Relaxed surfaces of MnAl2Co5 (P4/mmm)

Miller indices refer to the conventional cell with roughly a = 4.0 Å, c = 5.7 Å. A slab's termination, or an adsorbate's site, needn't be the most stable one. Unless it was free, the lattice is the bulk crystal's, which may come from another functional.

A (100) slab (6 Al, 15 Co and 3 Mn atoms, net moment 31.8 μB), relaxed in r2SCAN with the first 8 atoms held:
24
Lattice="4.0101 0 0 0 5.7017 0 0 0 24.3052" pbc="T T F"
Mn 0 0 11.15
Co 2.005 1.471 11.15
Al 0 2.851 11.15
Co 2.005 4.23 11.15
Al 2.005 0 13.155
Co 0 1.471 13.155
Co 2.005 2.851 13.155
Co 0 4.23 13.155
Al 0 2.851 7.08
Mn 0 0 7.16
Co 2.005 1.477 7.194
Co 2.005 4.225 7.194
Co 0 1.475 9.136
Co 2.005 2.851 9.129
Co 0 4.227 9.136
Al 2.005 0 9.166
Co 2.005 1.459 15.147
Co 2.005 4.242 15.147
Mn 0 0 15.195
Al 0 2.851 15.174
Co 2.005 2.851 17.028
Al 2.005 0 17.158
Co 0 1.488 17.229
Co 0 4.214 17.229

A (112) slab (12 Al, 30 Co and 6 Mn atoms, net moment 63.1 μB), relaxed in r2SCAN:
48
Lattice="5.6711 0 0 0 8.0418 0 0 0 24.3969" pbc="T T F"
Al 2.836 0.052 7.091
Co 1.378 1.96 7.149
Co 4.293 1.96 7.149
Mn 0 4.049 7.181
Al 2.836 4.014 7.192
Co 1.437 6.12 7.229
Co 4.234 6.12 7.229
Co 0 0.015 7.314
Al 0 2.036 9.197
Mn 2.836 2.04 9.154
Co 1.413 4.082 9.211
Co 4.258 4.082 9.211
Al 0 6.062 9.199
Co 2.836 6.065 9.168
Co 1.444 8.038 9.163
Co 4.227 8.038 9.163
Mn 0 0.043 11.194
Al 2.836 0.041 11.21
Co 1.42 2.087 11.221
Co 4.251 2.087 11.221
Co 0 4.065 11.196
Al 2.836 4.065 11.192
Co 1.419 6.039 11.166
Co 4.252 6.039 11.166
Co 1.416 0.089 13.231
Co 4.255 0.089 13.231
Al 0 2.064 13.205
Co 2.836 2.064 13.201
Co 1.416 4.042 13.176
Co 4.255 4.042 13.176
Al 0 6.088 13.187
Mn 2.836 6.086 13.203
Co 0 0.064 15.229
Al 2.836 0.067 15.198
Co 1.422 2.047 15.186
Co 4.249 2.047 15.186
Mn 0 4.089 15.243
Al 2.836 4.093 15.2
Co 1.391 6.133 15.234
Co 4.28 6.133 15.234
Co 2.836 6.114 17.083
Co 1.398 0.008 17.168
Co 4.273 0.008 17.168
Al 0 2.115 17.204
Mn 2.836 2.079 17.216
Co 1.458 4.169 17.248
Co 4.214 4.169 17.248
Al 0 6.077 17.306

A (001) slab (4 Al, 10 Co and 2 Mn atoms, net moment 22.1 μB), relaxed in r2SCAN with the first 8 atoms held:
16
Lattice="4.0101 0 0 0 4.0101 0 0 0 24.2121" pbc="T T F"
Co 2.005 0 9.899
Co 0 2.005 9.899
Mn 0 0 11.37
Al 2.005 2.005 11.37
Co 2.005 0 12.842
Co 0 2.005 12.842
Al 0 0 14.221
Co 2.005 2.005 14.221
Co 2.005 0 7.173
Co 0 2.005 7.173
Co 2.005 2.005 8.435
Al 0 0 8.555
Co 2.005 0 15.645
Co 0 2.005 15.645
Al 2.005 2.005 16.99
Mn 0 0 17.11

A (113) slab (14 Al, 35 Co and 7 Mn atoms, net moment 76.7 μB), relaxed in r2SCAN with the first 20 atoms held:
56
Lattice="5.6711 0 0 2.8356 10.2407 0 0 0 24.8984" pbc="T T F"
Co 4.253 5.171 10.73
Co 7.089 5.171 10.73
Al 2.836 7.117 11.087
Co 5.671 7.117 11.087
Co 4.253 9.063 11.443
Co 7.089 9.063 11.443
Mn 2.836 0.819 11.876
Al 5.671 0.819 11.876
Co 1.418 2.816 12.309
Co 4.253 2.816 12.309
Co 2.836 4.762 12.666
Al 5.671 4.762 12.666
Co 4.253 6.708 13.022
Co 7.089 6.708 13.022
Mn 2.836 8.704 13.455
Al 5.671 8.704 13.455
Co 1.418 0.461 13.888
Co 4.253 0.461 13.888
Al 2.836 2.406 14.244
Co 5.671 2.406 14.244
Mn 5.671 7.874 7.159
Al 2.836 7.945 7.25
Co 4.263 9.899 7.59
Co 7.08 9.899 7.59
Al 5.671 1.595 7.85
Co 2.836 1.544 8.071
Co 1.455 3.477 8.273
Co 4.216 3.477 8.273
Mn 2.836 5.52 8.696
Al 5.671 5.484 8.727
Co 4.269 7.497 9.142
Co 7.073 7.497 9.142
Co 2.836 9.481 9.498
Al 5.671 9.461 9.529
Co 1.393 1.167 9.875
Co 4.278 1.167 9.875
Al 2.836 3.168 10.304
Mn 5.671 3.174 10.264
Co 1.415 4.344 14.623
Co 4.256 4.344 14.623
Al 2.836 6.357 15.034
Mn 5.671 6.349 15.078
Co 4.272 8.36 15.462
Co 7.07 8.36 15.462
Al 5.671 0.05 15.748
Co 2.836 0.044 15.781
Co 1.458 1.945 16.237
Co 4.213 1.945 16.237
Mn 2.836 4.029 16.631
Al 5.671 4.013 16.626
Co 4.211 6.091 17.084
Co 7.131 6.091 17.084
Co 2.836 8.011 17.264
Al 5.671 8.039 17.489
Co 4.265 10.187 17.673
Co 7.077 10.187 17.673
